Relaxed surfaces of CuBSe2 (Pna21)

Miller indices refer to the conventional cell with roughly a = 6.1 Å, b = 7.4 Å, c = 6.0 Å. A slab's termination, or an adsorbate's site, needn't be the most stable one. Unless it was free, the lattice is the bulk crystal's, which may come from another functional.

A (100) slab (8 B, 8 Cu and 16 Se atoms), relaxed in r2SCAN:
32
Lattice="5.986 0 0 0 7.3813 0 0 0 24.6605" pbc="T T F"
Se 5.431 4.769 6.93
Se 4.927 0.723 7.394
Cu 3.254 4.436 7.614
Se 1.958 6.46 7.745
B 5.826 6.36 8.102
B 3.1 0.657 8.178
Cu 5.829 2.798 8.201
Se 2.238 2.48 8.49
Cu 2.915 6.642 9.934
Se 5.308 6.389 10.154
B 2.888 2.87 10.437
Se 5.002 2.986 10.448
Se 2.026 4.619 11.098
B 5.879 4.696 11.187
Cu 5.934 0.997 11.364
Se 2.306 1.152 11.462
Se 5.299 4.843 13.198
Cu 2.941 4.688 13.297
B 2.886 1.006 13.473
Se 5.019 0.929 13.563
B 5.881 6.561 14.223
Se 2.009 6.677 14.212
Se 2.315 2.699 14.507
Cu 5.908 2.952 14.727
Se 5.231 6.17 16.171
B 0.107 4.348 16.483
Cu 2.836 6.488 16.46
B 2.833 2.669 16.558
Se 4.951 2.77 16.915
Cu 0.261 0.746 17.046
Se 1.934 4.414 17.266
Se 2.438 1.079 17.73

A (210) slab (16 B, 16 Cu and 32 Se atoms), relaxed in r2SCAN with the first 24 atoms held:
64
Lattice="5.986 0 0 0 15.9871 0 0 0 26.3976" pbc="T T F"
Se 5.311 2.031 11.03
Cu 2.959 1.953 11.192
Se 2.026 4.135 11.251
B 5.901 4 11.354
B 2.908 8.281 12.037
Se 5.019 8.449 12.014
Se 2.026 10.144 12.076
B 5.901 10.312 12.053
B 2.908 14.592 12.736
Se 5.019 14.458 12.839
Cu 5.952 0.653 12.898
Se 2.318 0.574 13.06
Se 5.311 4.655 13.262
Cu 2.959 4.825 13.321
Cu 5.952 6.951 13.602
Se 2.318 7.122 13.661
Se 5.311 11.203 13.863
Cu 2.959 11.124 14.025
Se 2.026 13.306 14.084
B 5.901 13.171 14.187
Se 5.019 1.633 14.847
B 2.908 1.465 14.87
Se 2.026 3.328 14.909
B 5.901 3.496 14.886
Se 4.973 11.866 7.216
Se 2.44 14.009 7.582
Se 5.512 8.646 8.03
Cu 0.188 13.684 7.993
B 3.174 12.188 8.075
Se 2.006 10.573 8.169
B 5.884 10.554 8.532
Cu 3.338 8.724 8.753
Se 5.011 15.358 9.057
Se 2.028 0.986 9.182
B 2.88 15.098 9.278
B 0.164 0.805 9.78
Se 4.978 5.223 9.957
Cu 5.87 7.439 10.028
Cu 2.953 11.531 10.172
Se 2.273 7.327 10.29
Se 5.35 11.422 10.407
B 3.122 5.564 10.561
Cu 5.933 13.766 10.708
Se 2.329 13.909 10.857
B 2.938 7.854 15.602
Se 5.065 7.789 15.669
Se 2.294 9.819 15.876
Cu 0.266 15.892 16.038
Cu 5.879 10.098 16.078
Se 5.21 13.697 16.053
Cu 2.794 14.136 16.199
Cu 3.15 4.704 16.356
Se 2.455 0.465 16.57
Se 5.403 4.403 16.674
B 5.903 6.416 17.03
Se 2.087 6.633 17.008
B 0.041 12.141 17.086
Se 1.874 12.536 17.737
B 2.755 10.662 17.771
Se 4.862 10.896 18.111
Cu 3.455 7.795 18.832
Cu 0.009 8.933 18.857
Se 5.439 6.661 18.985
Se 2.207 9.642 19.402
